Relaxed structures: I4/mmm SnF4(001) on Pnma GaO2H(100)

3 cells of SnF4(001) on 4 of GaO2H(100), with [110] along [010]; the film is strained by +3.9% and +3.3% in the plane and −0.7% along its normal. The learned potential PET-MAD placed the film on the substrate, for up to three pairs of terminations. DFT then relaxed up to 6 Å on each side of the interface, with the rest of the substrate held and the rest of the film rigid, and the same atoms of each slab alone.

The interface (60 F, 32 Ga, 32 H, 64 O and 15 Sn atoms), relaxed in r2SCAN+rVV10:
203
Lattice="-5.936 0 0 -2.968 -8.9584 0 0 0 53.76" pbc="T T F"
O -8.161 -8.361 7.33
O -5.193 -8.361 7.33
O -5.193 -3.882 7.33
O -2.225 -3.882 7.33
H -8.161 -7.397 7.498
H -5.193 -7.397 7.498
H -5.193 -2.917 7.498
H -2.225 -2.917 7.498
Ga -6.679 -4.708 8.324
Ga -3.711 -4.708 8.324
Ga -3.711 -0.229 8.324
Ga -0.743 -0.229 8.324
O -5.195 -5.916 8.704
O -2.227 -5.916 8.704
O -5.195 -1.436 8.704
O -2.227 -1.436 8.704
O -6.68 -8.104 9.88
O -3.712 -8.104 9.88
O -6.68 -3.625 9.88
O -3.712 -3.625 9.88
Ga -8.164 -6.961 10.324
Ga -5.196 -6.961 10.324
Ga -5.196 -2.482 10.324
Ga -2.228 -2.482 10.324
H -6.679 -4.894 10.856
H -3.711 -4.894 10.856
H -3.711 -0.415 10.856
H -0.743 -0.415 10.856
O -6.677 -5.842 11.182
O -3.709 -5.842 11.182
O -3.709 -1.363 11.182
O -0.742 -1.363 11.182
O -8.162 -7.606 12.285
O -5.194 -7.606 12.285
O -5.194 -3.127 12.285
O -2.226 -3.127 12.285
H -8.162 -8.552 12.632
H -5.194 -8.552 12.632
H -5.194 -4.073 12.632
H -2.226 -4.073 12.632
Ga -6.678 -6.479 13.134
Ga -3.71 -6.479 13.134
Ga -3.71 -2 13.134
Ga -0.742 -2 13.134
O -5.194 -5.344 13.626
O -2.226 -5.344 13.626
O -5.194 -0.865 13.626
O -2.226 -0.865 13.626
O -6.678 -7.584 14.729
O -3.71 -7.584 14.729
O -6.678 -3.105 14.729
O -3.71 -3.105 14.729
Ga -8.162 -8.719 15.22
Ga -5.194 -8.719 15.22
Ga -5.194 -4.239 15.22
Ga -2.226 -4.239 15.22
H -6.678 -6.313 15.723
H -3.71 -6.313 15.723
H -3.71 -1.833 15.723
H -0.742 -1.833 15.723
O -6.678 -5.367 16.07
O -3.71 -5.367 16.07
O -3.71 -0.887 16.07
O -0.742 -0.887 16.07
O -8.162 -8.071 17.166
O -5.194 -8.071 17.166
O -5.194 -3.592 17.166
O -2.226 -3.592 17.166
H -8.162 -7.125 17.513
H -5.194 -7.125 17.513
H -5.194 -2.646 17.513
H -2.226 -2.646 17.513
Ga -6.678 -4.719 18.016
Ga -3.71 -4.719 18.016
Ga -3.71 -0.24 18.016
Ga -0.742 -0.24 18.016
O -5.194 -5.854 18.507
O -2.226 -5.854 18.507
O -5.194 -1.375 18.507
O -2.226 -1.375 18.507
O -6.678 -8.094 19.61
O -3.71 -8.094 19.61
O -6.678 -3.614 19.61
O -3.71 -3.614 19.61
Ga -8.162 -6.959 20.101
Ga -5.194 -6.959 20.101
Ga -5.194 -2.479 20.101
Ga -2.226 -2.479 20.101
H -6.678 -4.886 20.604
H -3.71 -4.886 20.604
H -3.71 -0.406 20.604
H -0.742 -0.406 20.604
O -6.678 -5.831 20.951
O -3.71 -5.831 20.951
O -3.71 -1.352 20.951
O -0.742 -1.352 20.951
O -5.194 -3.121 22.041
O -2.225 -3.111 22.043
O -8.163 -7.603 22.062
O -5.193 -7.597 22.06
H -5.196 -4.072 22.346
H -8.161 -8.552 22.393
H -5.194 -8.551 22.375
H -2.222 -4.061 22.36
Ga -6.683 -6.495 22.931
Ga -3.705 -6.494 22.933
Ga -3.713 -1.99 22.897
Ga -0.738 -1.99 22.898
O -5.194 -5.355 23.367
O -2.225 -5.348 23.387
O -5.192 -0.854 23.36
O -2.226 -0.869 23.361
O -6.679 -7.549 24.55
O -6.671 -3.053 24.495
O -3.718 -3.051 24.496
O -3.708 -7.551 24.552
Ga -5.195 -8.747 24.923
Ga -5.194 -4.256 24.894
Ga -2.226 -4.234 24.928
Ga -8.16 -8.758 24.958
H -3.668 -1.649 25.626
H -0.779 -1.643 25.619
H -6.667 -6.02 25.804
H -3.724 -6.016 25.807
O -6.681 -5.052 25.918
O -3.707 -5.047 25.921
O -3.693 -0.698 25.881
O -0.759 -0.693 25.877
F -2.229 -2.887 27.122
F -8.159 -8.081 27.392
F -5.197 -6.598 27.43
F -3.736 -1.36 28.936
F -0.715 -1.362 28.947
F -6.645 -4.38 28.98
F -3.737 -4.386 28.969
Sn -2.226 -2.879 28.999
Sn -8.162 -8.799 29.133
Sn -5.192 -5.911 29.175
F -6.682 -7.359 29.432
F -3.703 -7.358 29.448
F -2.221 -2.86 30.875
F -5.187 -5.686 31.045
F -5.197 -0.087 31.003
F -5.195 -8.89 31.081
F -2.228 -5.801 31.081
F -5.197 -2.874 31.077
Sn -5.193 -8.842 32.959
F -6.677 -7.349 32.958
F -3.71 -7.349 32.958
Sn -2.225 -5.856 32.959
F -6.678 -4.363 32.958
F -3.709 -4.362 32.958
Sn -5.193 -2.869 32.959
F -3.71 -1.377 32.958
F -0.741 -1.376 32.958
F -8.163 -8.843 34.846
F -5.194 -8.843 34.849
F -5.195 -5.857 34.846
F -2.226 -5.857 34.849
F -5.194 -2.871 34.849
F -2.227 -2.87 34.846
Sn -8.161 -8.842 36.736
F -6.678 -7.349 36.735
F -3.709 -7.349 36.735
Sn -5.193 -5.856 36.736
F -6.677 -4.362 36.735
F -3.71 -4.363 36.735
Sn -2.225 -2.869 36.736
F -3.709 -1.376 36.735
F -0.742 -1.377 36.735
F -8.162 -8.843 38.626
F -5.195 -8.843 38.623
F -5.194 -5.857 38.626
F -2.227 -5.857 38.623
F -5.195 -2.87 38.623
F -2.226 -2.871 38.626
Sn -5.193 -8.842 40.513
F -6.677 -7.349 40.512
F -3.71 -7.349 40.512
Sn -2.225 -5.856 40.513
F -6.678 -4.363 40.512
F -3.709 -4.362 40.512
Sn -5.193 -2.869 40.513
F -3.71 -1.377 40.512
F -0.741 -1.376 40.512
F -5.192 -8.839 42.395
F -2.224 -5.853 42.395
F -5.192 -2.867 42.395
F -8.16 -8.837 42.546
F -5.192 -5.851 42.546
F -2.224 -2.865 42.546
Sn -8.16 -8.848 44.427
F -6.676 -7.356 44.436
F -3.712 -7.355 44.441
Sn -5.192 -5.861 44.427
F -6.681 -4.369 44.441
F -3.708 -4.37 44.436
Sn -2.224 -2.875 44.427
F -3.712 -1.383 44.441
F -0.74 -1.383 44.436
F -8.168 -8.845 46.298
F -5.2 -5.859 46.298
F -2.232 -2.872 46.298

The strained slab of I4/mmm SnF4(001) alone (60 F and 15 Sn atoms), relaxed in r2SCAN+rVV10:
75
Lattice="-5.936 0 0 -2.968 -8.9584 0 0 0 33.6" pbc="T T F"
F -8.159 -8.829 7.282
F -5.19 -5.844 7.283
F -2.222 -2.857 7.283
Sn -8.158 -8.831 9.148
F -6.674 -7.338 9.135
F -3.706 -7.338 9.134
Sn -5.189 -5.845 9.149
F -6.674 -4.352 9.134
F -3.705 -4.352 9.134
Sn -2.221 -2.859 9.149
F -3.706 -1.365 9.135
F -0.737 -1.366 9.134
F -8.159 -8.828 11.029
F -5.19 -5.843 11.029
F -2.222 -2.856 11.029
F -5.19 -8.828 11.143
F -2.223 -5.842 11.143
F -5.191 -2.856 11.143
Sn -5.189 -8.826 13.023
F -6.673 -7.333 13.022
F -3.706 -7.333 13.022
Sn -2.221 -5.84 13.023
F -6.674 -4.347 13.022
F -3.705 -4.347 13.022
Sn -5.189 -2.854 13.023
F -3.706 -1.361 13.022
F -0.737 -1.361 13.022
F -8.159 -8.827 14.91
F -5.19 -8.827 14.914
F -5.191 -5.841 14.91
F -2.222 -5.841 14.914
F -5.19 -2.855 14.914
F -2.223 -2.855 14.91
Sn -8.157 -8.826 16.8
F -6.674 -7.333 16.799
F -3.705 -7.333 16.799
Sn -5.189 -5.84 16.8
F -6.673 -4.347 16.799
F -3.706 -4.347 16.799
Sn -2.221 -2.854 16.8
F -3.705 -1.361 16.799
F -0.738 -1.361 16.799
F -8.158 -8.827 18.69
F -5.191 -8.827 18.687
F -5.19 -5.841 18.69
F -2.223 -5.841 18.687
F -5.191 -2.855 18.687
F -2.222 -2.855 18.69
Sn -5.189 -8.826 20.577
F -6.673 -7.333 20.576
F -3.706 -7.333 20.576
Sn -2.221 -5.84 20.577
F -6.674 -4.347 20.576
F -3.705 -4.347 20.576
Sn -5.189 -2.854 20.577
F -3.706 -1.361 20.576
F -0.737 -1.361 20.576
F -5.188 -8.823 22.459
F -2.22 -5.837 22.459
F -5.188 -2.851 22.459
F -8.156 -8.822 22.61
F -5.188 -5.835 22.61
F -2.22 -2.849 22.61
Sn -8.156 -8.832 24.492
F -6.672 -7.34 24.5
F -3.708 -7.34 24.506
Sn -5.188 -5.846 24.492
F -6.676 -4.353 24.506
F -3.704 -4.354 24.5
Sn -2.22 -2.86 24.492
F -3.708 -1.367 24.506
F -0.736 -1.368 24.5
F -8.164 -8.829 26.363
F -5.196 -5.843 26.363
F -2.228 -2.857 26.363
